Relaxed structures from a DFT study of an adlayer of Cp on Co/Si-terminated CoSi(100)

They can include metastable forms and reference structures, such as a clean host or a free molecule. Learned potentials proposed many of the starting structures, and made any amorphous part.

A slab (C15Co64H15Si64), relaxed in rev-vdW-DF2 with the first 64 atoms held:
158
Lattice="12.4992 0 0 0 12.4992 0 0 0 25" pbc="T T F"
Co 0 2.219 6
Co 6.25 2.219 6
Co 3.125 5.344 6
Co 9.374 5.344 6
Co 0 8.469 6
Co 6.25 8.469 6
Co 3.125 11.594 6
Co 9.374 11.594 6
Si 0.983 0 6.055
Si 7.232 0 6.055
Si 4.107 3.125 6.055
Si 10.357 3.125 6.055
Si 0.983 6.25 6.055
Si 7.232 6.25 6.055
Si 4.107 9.374 6.055
Si 10.357 9.374 6.055
Si 4.687 0.58 6.874
Si 10.937 0.58 6.874
Co 2.468 1.562 6.929
Co 8.718 1.562 6.929
Si 1.562 3.704 6.874
Si 7.812 3.704 6.874
Co 5.593 4.687 6.929
Co 11.842 4.687 6.929
Si 4.687 6.829 6.874
Si 10.937 6.829 6.874
Co 2.468 7.812 6.929
Co 8.718 7.812 6.929
Si 1.562 9.954 6.874
Si 7.812 9.954 6.874
Co 5.593 10.937 6.929
Co 11.842 10.937 6.929
Co 4.687 2.468 8.21
Co 10.937 2.468 8.21
Co 1.562 5.593 8.21
Co 7.812 5.593 8.21
Co 4.687 8.718 8.21
Co 10.937 8.718 8.21
Co 1.562 11.842 8.21
Co 7.812 11.842 8.21
Si 0.58 1.562 8.264
Si 6.829 1.562 8.264
Si 3.704 4.687 8.264
Si 9.954 4.687 8.264
Si 0.58 7.812 8.264
Si 6.829 7.812 8.264
Si 3.704 10.937 8.264
Si 9.954 10.937 8.264
Co 5.344 0 9.139
Co 11.594 0 9.139
Si 3.125 0.983 9.084
Si 9.374 0.983 9.084
Co 2.219 3.125 9.139
Co 8.469 3.125 9.139
Si 0 4.107 9.084
Si 6.25 4.107 9.084
Co 5.344 6.25 9.139
Co 11.594 6.25 9.139
Si 3.125 7.232 9.084
Si 9.374 7.232 9.084
Co 2.219 9.374 9.139
Co 8.469 9.374 9.139
Si 0 10.357 9.084
Si 6.25 10.357 9.084
Co 0.019 2.232 10.427
Co 6.263 2.23 10.422
Co 3.151 5.345 10.421
Co 9.392 5.348 10.419
Co 0.01 8.464 10.419
Co 6.259 8.458 10.42
Co 3.138 11.601 10.424
Co 9.385 11.592 10.424
Si 0.987 0.011 10.49
Si 7.231 0.003 10.493
Si 4.112 3.122 10.505
Si 10.364 3.127 10.493
Si 0.989 6.256 10.477
Si 7.232 6.25 10.492
Si 4.102 9.358 10.486
Si 10.353 9.364 10.491
Si 4.696 0.564 11.302
Si 10.947 0.573 11.302
Co 8.742 1.531 11.305
Si 1.6 3.69 11.312
Si 7.829 3.688 11.297
Co 11.852 4.693 11.328
Si 4.7 6.797 11.347
Si 10.95 6.807 11.341
Co 2.469 7.784 11.32
Co 8.72 7.776 11.325
Si 7.812 9.949 11.28
Si 1.558 9.951 11.282
Co 5.601 10.897 11.294
Co 11.846 10.914 11.302
Co 2.487 1.545 11.36
Co 5.608 4.676 11.358
Co 4.717 2.445 12.618
Co 11.001 2.493 12.615
Co 1.618 5.612 12.575
Co 7.871 5.599 12.597
Co 4.693 8.694 12.583
Co 10.945 8.698 12.59
Co 1.597 11.863 12.589
Co 7.863 11.874 12.606
Si 0.624 1.541 12.823
Si 3.712 4.661 12.826
Si 9.984 4.689 12.824
Si 3.727 10.92 12.842
Si 6.861 1.547 12.865
Si 0.58 7.774 12.852
Si 6.825 7.764 12.852
Si 9.991 10.914 12.861
Co 8.435 9.354 13.348
Co 8.488 3.062 13.39
Si 0.121 4.043 13.421
Co 2.181 9.357 13.354
Si 0.072 10.299 13.437
Si 6.33 10.28 13.424
Co 5.378 12.415 13.369
Co 11.594 12.45 13.41
Si 9.486 0.945 13.463
Co 2.22 3.056 13.543
Si 6.379 4.013 13.469
Si 3.229 0.861 13.613
Co 5.387 6.096 13.564
Co 11.654 6.102 13.565
Si 3.146 7.213 13.571
Si 9.406 7.212 13.58
C 10.678 5.95 15.44
C 2.93 2.462 15.471
C 4.42 6.001 15.455
C 2.893 0.965 15.578
H 3.856 3.015 15.618
H 10.489 4.892 15.626
C 3.33 7.025 15.569
C 9.585 6.973 15.568
C 1.623 2.954 15.709
H 4.234 4.95 15.666
C 11.912 6.617 15.666
C 5.655 6.665 15.669
H 0.349 6.114 15.906
H 6.591 6.157 15.898
C 1.516 0.663 15.992
C 0.778 1.812 16.047
H 1.402 3.981 15.999
H 2.372 6.74 16.016
H 8.63 6.676 16.013
C 5.366 8.04 16.037
C 4.014 8.241 16.031
C 10.266 8.184 16.05
H 3.716 0.458 16.097
C 11.618 7.986 16.054
H 1.135 12.154 16.145
H 9.758 9.131 16.244
H 3.508 9.19 16.216
H 12.209 1.874 16.259
H 12.373 8.738 16.284
H 6.122 8.792 16.261

A slab (C20Co64H20Si64), relaxed in rev-vdW-DF2 with the first 64 atoms held:
168
Lattice="12.4992 0 0 0 12.4992 0 0 0 25" pbc="T T F"
Co 0 2.219 6
Co 6.25 2.219 6
Co 3.125 5.344 6
Co 9.374 5.344 6
Co 0 8.469 6
Co 6.25 8.469 6
Co 3.125 11.594 6
Co 9.374 11.594 6
Si 0.983 0 6.055
Si 7.232 0 6.055
Si 4.107 3.125 6.055
Si 10.357 3.125 6.055
Si 0.983 6.25 6.055
Si 7.232 6.25 6.055
Si 4.107 9.374 6.055
Si 10.357 9.374 6.055
Si 4.687 0.58 6.874
Si 10.937 0.58 6.874
Co 2.468 1.562 6.929
Co 8.718 1.562 6.929
Si 1.562 3.704 6.874
Si 7.812 3.704 6.874
Co 5.593 4.687 6.929
Co 11.842 4.687 6.929
Si 4.687 6.829 6.874
Si 10.937 6.829 6.874
Co 2.468 7.812 6.929
Co 8.718 7.812 6.929
Si 1.562 9.954 6.874
Si 7.812 9.954 6.874
Co 5.593 10.937 6.929
Co 11.842 10.937 6.929
Co 4.687 2.468 8.21
Co 10.937 2.468 8.21
Co 1.562 5.593 8.21
Co 7.812 5.593 8.21
Co 4.687 8.718 8.21
Co 10.937 8.718 8.21
Co 1.562 11.842 8.21
Co 7.812 11.842 8.21
Si 0.58 1.562 8.264
Si 6.829 1.562 8.264
Si 3.704 4.687 8.264
Si 9.954 4.687 8.264
Si 0.58 7.812 8.264
Si 6.829 7.812 8.264
Si 3.704 10.937 8.264
Si 9.954 10.937 8.264
Co 5.344 0 9.139
Co 11.594 0 9.139
Si 3.125 0.983 9.084
Si 9.374 0.983 9.084
Co 2.219 3.125 9.139
Co 8.469 3.125 9.139
Si 0 4.107 9.084
Si 6.25 4.107 9.084
Co 5.344 6.25 9.139
Co 11.594 6.25 9.139
Si 3.125 7.232 9.084
Si 9.374 7.232 9.084
Co 2.219 9.374 9.139
Co 8.469 9.374 9.139
Si 0 10.357 9.084
Si 6.25 10.357 9.084
Co 0.012 2.225 10.419
Co 6.261 2.225 10.419
Co 3.143 5.347 10.417
Co 9.393 5.347 10.417
Co 0.012 8.475 10.419
Co 6.261 8.475 10.419
Co 3.144 11.597 10.417
Co 9.393 11.597 10.417
Si 0.983 0.005 10.489
Si 7.232 0.005 10.489
Si 4.108 3.116 10.493
Si 10.358 3.116 10.494
Si 0.983 6.255 10.489
Si 7.232 6.255 10.489
Si 4.108 9.366 10.494
Si 10.358 9.366 10.493
Si 4.702 0.552 11.347
Si 10.952 0.552 11.347
Co 2.474 1.524 11.315
Co 8.724 1.524 11.316
Si 1.57 3.697 11.28
Si 7.821 3.697 11.28
Co 5.603 4.68 11.336
Co 11.852 4.68 11.338
Si 4.702 6.801 11.347
Si 10.951 6.801 11.347
Co 2.475 7.774 11.316
Co 8.724 7.774 11.315
Si 1.571 9.946 11.28
Si 7.82 9.947 11.28
Co 5.602 10.93 11.338
Co 11.852 10.93 11.336
Co 4.702 2.442 12.586
Co 10.952 2.441 12.588
Co 1.624 5.616 12.592
Co 7.874 5.616 12.592
Co 4.702 8.691 12.588
Co 10.952 8.691 12.586
Co 1.624 11.866 12.592
Co 7.873 11.866 12.592
Si 3.736 4.676 12.83
Si 9.986 4.677 12.833
Si 3.736 10.926 12.833
Si 9.985 10.926 12.83
Si 0.588 1.52 12.864
Si 6.838 1.52 12.863
Si 0.588 7.769 12.863
Si 6.837 7.77 12.864
Co 2.21 3.094 13.34
Co 8.46 3.093 13.34
Co 2.21 9.342 13.341
Co 8.459 9.344 13.339
Si 0.112 4.004 13.442
Si 6.362 4.003 13.44
Si 0.113 10.252 13.44
Si 6.362 10.254 13.442
Si 3.164 0.96 13.58
Si 9.415 0.959 13.582
Co 5.404 6.093 13.557
Co 11.654 6.095 13.558
Si 3.165 7.209 13.582
Si 9.414 7.21 13.58
Co 5.404 12.345 13.558
Co 11.654 12.342 13.557
C 4.441 5.922 15.435
C 10.691 5.931 15.438
C 4.442 12.181 15.438
C 10.691 12.171 15.435
C 3.334 0.685 15.572
C 9.586 0.677 15.572
H 4.272 4.86 15.61
H 10.527 4.869 15.617
C 3.336 6.927 15.573
C 9.583 6.934 15.571
H 4.277 11.12 15.617
H 10.523 11.109 15.61
C 5.664 0.367 15.669
C 11.915 0.352 15.669
C 5.665 6.602 15.669
C 11.914 6.617 15.669
H 0.359 6.123 15.893
H 6.608 6.104 15.889
H 0.359 12.354 15.889
H 6.608 12.373 15.893
H 2.375 0.368 15.996
H 8.627 0.36 15.996
H 2.376 6.611 15.996
H 8.626 6.617 15.996
C 5.347 1.726 16.078
C 11.601 1.71 16.083
C 3.99 1.897 16.078
C 10.245 1.885 16.083
C 5.352 7.96 16.083
C 11.596 7.975 16.078
C 3.995 8.136 16.084
C 10.239 8.146 16.078
H 6.088 2.486 16.326
H 12.345 2.467 16.333
H 3.456 2.823 16.302
H 9.714 2.811 16.312
H 6.096 8.716 16.334
H 12.337 8.735 16.326
H 3.465 9.061 16.314
H 9.705 9.072 16.301

A slab (C20Co64H20Si64), relaxed in rev-vdW-DF2 with the first 64 atoms held:
168
Lattice="12.4992 0 0 0 12.4992 0 0 0 25" pbc="T T F"
Co 0 2.219 6
Co 6.25 2.219 6
Co 3.125 5.344 6
Co 9.374 5.344 6
Co 0 8.469 6
Co 6.25 8.469 6
Co 3.125 11.594 6
Co 9.374 11.594 6
Si 0.983 0 6.055
Si 7.232 0 6.055
Si 4.107 3.125 6.055
Si 10.357 3.125 6.055
Si 0.983 6.25 6.055
Si 7.232 6.25 6.055
Si 4.107 9.374 6.055
Si 10.357 9.374 6.055
Si 4.687 0.58 6.874
Si 10.937 0.58 6.874
Co 2.468 1.562 6.929
Co 8.718 1.562 6.929
Si 1.562 3.704 6.874
Si 7.812 3.704 6.874
Co 5.593 4.687 6.929
Co 11.842 4.687 6.929
Si 4.687 6.829 6.874
Si 10.937 6.829 6.874
Co 2.468 7.812 6.929
Co 8.718 7.812 6.929
Si 1.562 9.954 6.874
Si 7.812 9.954 6.874
Co 5.593 10.937 6.929
Co 11.842 10.937 6.929
Co 4.687 2.468 8.21
Co 10.937 2.468 8.21
Co 1.562 5.593 8.21
Co 7.812 5.593 8.21
Co 4.687 8.718 8.21
Co 10.937 8.718 8.21
Co 1.562 11.842 8.21
Co 7.812 11.842 8.21
Si 0.58 1.562 8.264
Si 6.829 1.562 8.264
Si 3.704 4.687 8.264
Si 9.954 4.687 8.264
Si 0.58 7.812 8.264
Si 6.829 7.812 8.264
Si 3.704 10.937 8.264
Si 9.954 10.937 8.264
Co 5.344 0 9.139
Co 11.594 0 9.139
Si 3.125 0.983 9.084
Si 9.374 0.983 9.084
Co 2.219 3.125 9.139
Co 8.469 3.125 9.139
Si 0 4.107 9.084
Si 6.25 4.107 9.084
Co 5.344 6.25 9.139
Co 11.594 6.25 9.139
Si 3.125 7.232 9.084
Si 9.374 7.232 9.084
Co 2.219 9.374 9.139
Co 8.469 9.374 9.139
Si 0 10.357 9.084
Si 6.25 10.357 9.084
Co 0.017 2.22 10.42
Co 6.271 2.223 10.415
Co 3.134 5.35 10.418
Co 9.388 5.351 10.421
Co 0.017 8.47 10.42
Co 6.271 8.473 10.415
Co 3.134 11.6 10.418
Co 9.388 11.6 10.421
Si 4.108 3.128 10.484
Si 10.358 3.131 10.488
Si 0.983 6.244 10.495
Si 7.234 6.24 10.492
Si 4.108 9.377 10.484
Si 10.358 9.38 10.488
Si 0.983 12.493 10.495
Si 7.234 12.49 10.492
Si 4.695 0.573 11.277
Si 10.949 0.564 11.289
Co 2.478 1.561 11.328
Co 8.72 1.555 11.339
Si 1.57 3.683 11.338
Si 7.83 3.678 11.346
Co 5.602 4.648 11.313
Co 11.852 4.649 11.324
Si 4.695 6.822 11.277
Si 10.948 6.814 11.289
Co 2.477 7.81 11.328
Co 8.72 7.805 11.339
Si 1.57 9.933 11.338
Si 7.83 9.928 11.346
Co 5.602 10.898 11.313
Co 11.852 10.898 11.324
Co 4.749 2.491 12.585
Co 10.988 2.48 12.582
Co 1.58 5.576 12.595
Co 7.825 5.569 12.589
Co 4.749 8.741 12.585
Co 10.988 8.729 12.582
Co 1.58 11.826 12.595
Co 7.825 11.819 12.589
Si 6.856 1.549 12.833
Si 0.607 1.56 12.836
Si 3.718 4.645 12.825
Si 0.607 7.81 12.835
Si 6.856 7.799 12.833
Si 3.718 10.894 12.825
Si 9.964 4.644 12.865
Si 9.964 10.894 12.864
Co 5.322 6.22 13.345
Co 5.323 12.469 13.345
Si 3.225 0.896 13.429
Si 9.484 0.884 13.443
Co 11.59 6.208 13.364
Si 3.225 7.145 13.429
Si 9.484 7.134 13.444
Co 11.59 12.457 13.364
Co 2.267 3.007 13.553
Co 8.52 2.982 13.56
Si 0.049 4.061 13.616
Si 6.284 4.076 13.57
Co 8.52 9.233 13.56
Co 2.266 9.256 13.553
Si 0.049 10.311 13.615
Si 6.284 10.325 13.569
C 1.766 3.751 15.432
C 1.765 10 15.433
C 7.561 2.837 15.451
C 7.563 9.088 15.452
H 7.435 1.771 15.638
C 0.26 3.769 15.589
C 6.418 3.8 15.568
H 2.368 4.647 15.585
H 7.441 8.022 15.641
C 0.259 10.019 15.589
C 6.416 10.048 15.567
H 2.368 10.895 15.587
C 2.216 2.423 15.67
C 8.755 3.572 15.675
C 2.213 8.671 15.67
C 8.754 9.83 15.676
H 9.727 3.132 15.888
H 9.727 9.394 15.888
H 3.237 2.173 15.962
C 12.434 2.406 16.044
H 5.454 3.457 15.961
H 3.234 8.42 15.963
C 12.431 8.657 16.043
H 5.452 9.702 15.957
C 1.054 1.629 16.064
H 12.308 4.61 16.135
C 8.387 4.921 16.064
C 7.023 5.041 16.064
C 1.05 7.878 16.063
H 12.308 10.86 16.134
C 8.38 11.177 16.064
C 7.015 11.291 16.062
H 11.421 8.302 16.249
H 1.087 0.567 16.305
H 11.425 2.051 16.251
H 9.1 5.711 16.302
H 6.454 5.948 16.275
H 1.082 6.815 16.303
H 9.089 11.97 16.3
H 6.442 12.196 16.273

A slab (C20Co64H20Si64), relaxed in rev-vdW-DF2 with the first 64 atoms held:
168
Lattice="12.4992 0 0 0 12.4992 0 0 0 25" pbc="T T F"
Co 0 2.219 6
Co 6.25 2.219 6
Co 3.125 5.344 6
Co 9.374 5.344 6
Co 0 8.469 6
Co 6.25 8.469 6
Co 3.125 11.594 6
Co 9.374 11.594 6
Si 0.983 0 6.055
Si 7.232 0 6.055
Si 4.107 3.125 6.055
Si 10.357 3.125 6.055
Si 0.983 6.25 6.055
Si 7.232 6.25 6.055
Si 4.107 9.374 6.055
Si 10.357 9.374 6.055
Si 4.687 0.58 6.874
Si 10.937 0.58 6.874
Co 2.468 1.562 6.929
Co 8.718 1.562 6.929
Si 1.562 3.704 6.874
Si 7.812 3.704 6.874
Co 5.593 4.687 6.929
Co 11.842 4.687 6.929
Si 4.687 6.829 6.874
Si 10.937 6.829 6.874
Co 2.468 7.812 6.929
Co 8.718 7.812 6.929
Si 1.562 9.954 6.874
Si 7.812 9.954 6.874
Co 5.593 10.937 6.929
Co 11.842 10.937 6.929
Co 4.687 2.468 8.21
Co 10.937 2.468 8.21
Co 1.562 5.593 8.21
Co 7.812 5.593 8.21
Co 4.687 8.718 8.21
Co 10.937 8.718 8.21
Co 1.562 11.842 8.21
Co 7.812 11.842 8.21
Si 0.58 1.562 8.264
Si 6.829 1.562 8.264
Si 3.704 4.687 8.264
Si 9.954 4.687 8.264
Si 0.58 7.812 8.264
Si 6.829 7.812 8.264
Si 3.704 10.937 8.264
Si 9.954 10.937 8.264
Co 5.344 0 9.139
Co 11.594 0 9.139
Si 3.125 0.983 9.084
Si 9.374 0.983 9.084
Co 2.219 3.125 9.139
Co 8.469 3.125 9.139
Si 0 4.107 9.084
Si 6.25 4.107 9.084
Co 5.344 6.25 9.139
Co 11.594 6.25 9.139
Si 3.125 7.232 9.084
Si 9.374 7.232 9.084
Co 2.219 9.374 9.139
Co 8.469 9.374 9.139
Si 0 10.357 9.084
Si 6.25 10.357 9.084
Co 0.016 2.218 10.415
Co 6.266 2.218 10.415
Co 3.142 5.356 10.424
Co 9.392 5.356 10.424
Co 0.016 8.468 10.415
Co 6.266 8.468 10.415
Co 3.143 11.606 10.424
Co 9.392 11.606 10.424
Si 0.989 0.003 10.49
Si 7.239 0.003 10.49
Si 4.103 3.113 10.495
Si 10.353 3.113 10.495
Si 0.989 6.253 10.49
Si 7.239 6.253 10.49
Si 4.103 9.363 10.495
Si 10.353 9.363 10.495
Si 4.697 0.557 11.299
Si 10.946 0.557 11.299
Si 1.591 3.685 11.328
Si 7.84 3.685 11.328
Co 5.605 4.646 11.293
Co 11.854 4.646 11.293
Si 4.697 6.806 11.299
Si 10.946 6.806 11.299
Si 1.591 9.935 11.328
Si 7.84 9.935 11.328
Co 5.605 10.896 11.293
Co 11.855 10.896 11.293
Co 2.48 1.545 11.37
Co 8.729 1.545 11.37
Co 2.479 7.795 11.37
Co 8.729 7.795 11.37
Co 4.72 2.451 12.6
Co 10.969 2.451 12.6
Co 1.614 5.608 12.582
Co 7.864 5.608 12.582
Co 4.72 8.701 12.6
Co 10.969 8.701 12.6
Co 1.615 11.858 12.582
Co 7.865 11.858 12.582
Si 0.609 1.543 12.822
Si 6.859 1.543 12.822
Si 0.609 7.792 12.822
Si 6.859 7.792 12.822
Si 3.724 4.663 12.86
Si 9.973 4.663 12.86
Si 3.724 10.913 12.86
Si 9.974 10.913 12.86
Si 0.081 4.062 13.421
Si 6.331 4.062 13.421
Co 5.388 6.167 13.365
Co 11.637 6.167 13.365
Si 0.082 10.311 13.421
Si 6.332 10.311 13.421
Co 5.388 12.417 13.365
Co 11.638 12.417 13.365
Co 2.213 3.064 13.53
Co 8.462 3.064 13.53
Co 2.214 9.314 13.53
Co 8.464 9.314 13.53
Si 3.26 0.87 13.616
Si 9.51 0.871 13.616
Si 3.259 7.119 13.615
Si 9.509 7.119 13.615
C 1.948 2.151 15.45
C 8.197 2.151 15.45
C 1.949 8.404 15.452
C 8.198 8.404 15.452
C 2.936 1.045 15.616
C 9.186 1.045 15.616
H 0.876 1.996 15.574
H 7.126 1.995 15.573
C 2.931 7.292 15.615
C 9.181 7.292 15.615
H 0.877 8.254 15.576
H 7.127 8.255 15.577
C 2.628 3.372 15.685
C 8.877 3.372 15.684
C 2.637 9.62 15.686
C 8.887 9.62 15.686
H 2.132 4.322 15.874
H 8.38 4.322 15.873
H 2.147 10.574 15.874
H 8.397 10.574 15.874
H 2.607 0.081 16.016
H 8.858 0.081 16.017
H 2.597 6.328 16.012
H 8.846 6.329 16.012
C 4.141 1.694 16.144
C 10.391 1.695 16.144
C 3.977 3.052 16.126
C 10.226 3.053 16.126
C 4.14 7.933 16.143
C 10.389 7.933 16.143
C 3.984 9.292 16.126
C 10.234 9.292 16.126
H 5.062 1.159 16.38
H 11.312 1.161 16.38
H 4.736 3.793 16.377
H 10.985 3.795 16.377
H 5.058 7.393 16.377
H 11.308 7.392 16.377
H 4.748 10.029 16.377
H 10.998 10.028 16.377

A slab (C20Co64H20Si64), relaxed in rev-vdW-DF2 with the first 64 atoms held:
168
Lattice="12.4992 0 0 0 12.4992 0 0 0 25" pbc="T T F"
Co 0 2.219 6
Co 6.25 2.219 6
Co 3.125 5.344 6
Co 9.374 5.344 6
Co 0 8.469 6
Co 6.25 8.469 6
Co 3.125 11.594 6
Co 9.374 11.594 6
Si 0.983 0 6.055
Si 7.232 0 6.055
Si 4.107 3.125 6.055
Si 10.357 3.125 6.055
Si 0.983 6.25 6.055
Si 7.232 6.25 6.055
Si 4.107 9.374 6.055
Si 10.357 9.374 6.055
Si 4.687 0.58 6.874
Si 10.937 0.58 6.874
Co 2.468 1.562 6.929
Co 8.718 1.562 6.929
Si 1.562 3.704 6.874
Si 7.812 3.704 6.874
Co 5.593 4.687 6.929
Co 11.842 4.687 6.929
Si 4.687 6.829 6.874
Si 10.937 6.829 6.874
Co 2.468 7.812 6.929
Co 8.718 7.812 6.929
Si 1.562 9.954 6.874
Si 7.812 9.954 6.874
Co 5.593 10.937 6.929
Co 11.842 10.937 6.929
Co 4.687 2.468 8.21
Co 10.937 2.468 8.21
Co 1.562 5.593 8.21
Co 7.812 5.593 8.21
Co 4.687 8.718 8.21
Co 10.937 8.718 8.21
Co 1.562 11.842 8.21
Co 7.812 11.842 8.21
Si 0.58 1.562 8.264
Si 6.829 1.562 8.264
Si 3.704 4.687 8.264
Si 9.954 4.687 8.264
Si 0.58 7.812 8.264
Si 6.829 7.812 8.264
Si 3.704 10.937 8.264
Si 9.954 10.937 8.264
Co 5.344 0 9.139
Co 11.594 0 9.139
Si 3.125 0.983 9.084
Si 9.374 0.983 9.084
Co 2.219 3.125 9.139
Co 8.469 3.125 9.139
Si 0 4.107 9.084
Si 6.25 4.107 9.084
Co 5.344 6.25 9.139
Co 11.594 6.25 9.139
Si 3.125 7.232 9.084
Si 9.374 7.232 9.084
Co 2.219 9.374 9.139
Co 8.469 9.374 9.139
Si 0 10.357 9.084
Si 6.25 10.357 9.084
Co 0.021 2.232 10.422
Co 6.271 2.232 10.422
Co 3.144 5.345 10.419
Co 9.393 5.345 10.419
Co 0.011 8.46 10.418
Co 6.261 8.46 10.418
Co 3.141 11.604 10.424
Co 9.391 11.604 10.424
Si 0.989 0.013 10.492
Si 7.238 0.013 10.492
Si 4.112 3.12 10.5
Si 10.362 3.12 10.5
Si 0.985 6.252 10.481
Si 7.234 6.252 10.481
Si 4.104 9.36 10.487
Si 10.353 9.36 10.487
Si 4.701 0.564 11.302
Si 10.95 0.564 11.302
Si 1.595 3.687 11.316
Si 7.845 3.687 11.316
Co 5.595 4.686 11.338
Co 11.844 4.686 11.338
Si 4.696 6.801 11.341
Si 10.946 6.801 11.341
Co 2.469 7.779 11.321
Co 8.719 7.779 11.321
Si 1.565 9.948 11.279
Si 7.815 9.948 11.279
Co 5.603 10.9 11.294
Co 11.852 10.901 11.294
Co 2.491 1.547 11.363
Co 8.741 1.547 11.363
Co 4.726 2.452 12.613
Co 10.976 2.452 12.613
Co 1.605 5.607 12.581
Co 7.855 5.606 12.581
Co 4.696 8.692 12.583
Co 10.945 8.692 12.583
Co 1.611 11.86 12.584
Co 7.86 11.86 12.584
Si 0.617 1.545 12.835
Si 6.867 1.545 12.835
Si 3.706 4.668 12.822
Si 9.956 4.668 12.822
Si 0.578 7.764 12.854
Si 6.827 7.764 12.854
Si 3.737 10.92 12.851
Si 9.987 10.92 12.851
Co 2.189 9.35 13.349
Co 8.438 9.35 13.349
Si 0.103 4.023 13.424
Si 6.352 4.022 13.424
Si 0.085 10.283 13.423
Si 6.334 10.283 13.423
Co 5.386 12.422 13.375
Co 11.636 12.422 13.375
Co 2.222 3.057 13.542
Co 8.472 3.057 13.542
Si 3.239 0.866 13.615
Si 9.489 0.866 13.615
Co 5.387 6.094 13.567
Co 11.636 6.094 13.567
Si 3.148 7.207 13.572
Si 9.397 7.206 13.572
C 2.942 2.47 15.47
C 9.192 2.47 15.47
C 4.423 5.999 15.453
C 10.672 6 15.453
C 2.898 0.973 15.581
C 9.148 0.973 15.581
H 3.87 3.023 15.601
H 10.119 3.024 15.601
C 3.336 7.028 15.571
C 9.586 7.027 15.571
C 1.64 2.97 15.715
C 7.889 2.97 15.715
H 4.23 4.95 15.664
H 10.481 4.95 15.664
C 5.662 6.658 15.663
C 11.912 6.659 15.664
H 0.347 6.152 15.898
H 6.596 6.15 15.898
C 1.524 0.68 16.008
C 7.774 0.68 16.008
H 1.424 4.001 15.996
H 7.674 4 15.996
H 2.381 6.746 16.026
H 8.63 6.745 16.026
C 5.378 8.034 16.034
C 11.627 8.035 16.034
C 4.027 8.241 16.031
C 10.276 8.241 16.031
H 3.72 0.459 16.099
H 9.97 0.46 16.099
C 0.794 1.833 16.068
C 7.043 1.832 16.068
H 3.526 9.193 16.215
H 9.774 9.193 16.215
H 1.141 12.172 16.17
H 7.391 12.171 16.17
H 5.981 1.902 16.301
H 12.23 1.902 16.301
H 6.139 8.784 16.254
H 12.387 8.785 16.254
